Tetragonal Mo4CuGa from first principles

This crystal was modelled from Ta4CuGa (I422; itself a constructed crystal) by replacing Ta by Mo.

Our DFT code relaxed the cell in r2SCAN, with our DFT code's soft PAW datasets, plane waves to 500 eV, Gaussian smearing of 0.1 eV. A copy was also relaxed with PBEsol (our DFT code).

Computing times, on virtual CPUs of a shared AMD EPYC server
Method | k-points | One run
r2SCAN (our DFT code) | 9×9×9 | 52 s on 1 CPU
PBEsol (our DFT code) | 9×9×9 | 35 s on 1 CPU
TM (VASP) | 9×9×9 | not given
TPSS (VASP) | 9×9×9 | not given
HSE06 (our DFT code) | 7×7×7 | 50 s on 4 CPUs
One run is the wall time to compute the 6-atom cell from scratch, at fixed geometry with those k-points, plus any analysis of its bands, orbitals and charges, which differs between methods.

The plasma energy is the unscreened one, from the bands' slopes on the Fermi surface, which was sampled on a fine grid of its own, and not on the k-mesh. It is not the plasmon's energy, which is shifted by transitions between bands. Among metals that have been measured, Drude fits to optical data mostly come within 10% of such values for simple and noble metals. They are up to about 40% lower for transition metals and their compounds, and lower still for strongly correlated ones. The mean over directions is a root mean square. The resistivity is only the part that phonons cause in a perfect, ordered crystal, by the Boltzmann equation with harmonic phonons and no thermal expansion. In tests, half of 74 compounds measured 1.1 to 2 times r2SCAN's value, or 1.2 to 2.1 times PBEsol's, in part from their defects. A quarter measured more, carbides often several times as much, and a few about a third less than was computed. The mean over directions is the inverse of the mean conductivity, and is near a polycrystal's value.

The crystal is tetragonal (I422). Its primitive cell in JSON:
{"lattice_angstrom": [[-2.9911, 2.9911, 2.4917], [2.9911, -2.9911, 2.4917], [2.9911, 2.9911, -2.4917]], "species": ["Cu", "Ga", "Mo", "Mo", "Mo", "Mo"], "fractional": [[0.0, 0.0, 0.0], [0.5, 0.5, 0.0], [0.105, 0.605, 0.2099], [0.605, 0.395, 0.5], [0.395, 0.895, 0.7901], [0.895, 0.105, 0.5]]}

At 0 K, r2SCAN finds no imaginary vibration in a supercell of 48 atoms, though the machine-learned potential PET-OMat-S finds it unstable, with imaginary vibration in a supercell of 48 atoms (down to 30i cm⁻¹). In r2SCAN it is unstable against its elements.

Method | Formation energy (eV/atom) | Volume per atom (Å³) | Resistivity from phonons at 300 K (mean over directions), in μΩ cm | Drude plasma energy (mean over directions), in eV
r2SCAN | 0.157 | 14.86 | 80 | 2.52
PBEsol | 0.144 | 14.60 | 80 | 2.56

It has no band gap in r2SCAN, and the states at the Fermi level are mainly Mo d. It has none in HSE06 either.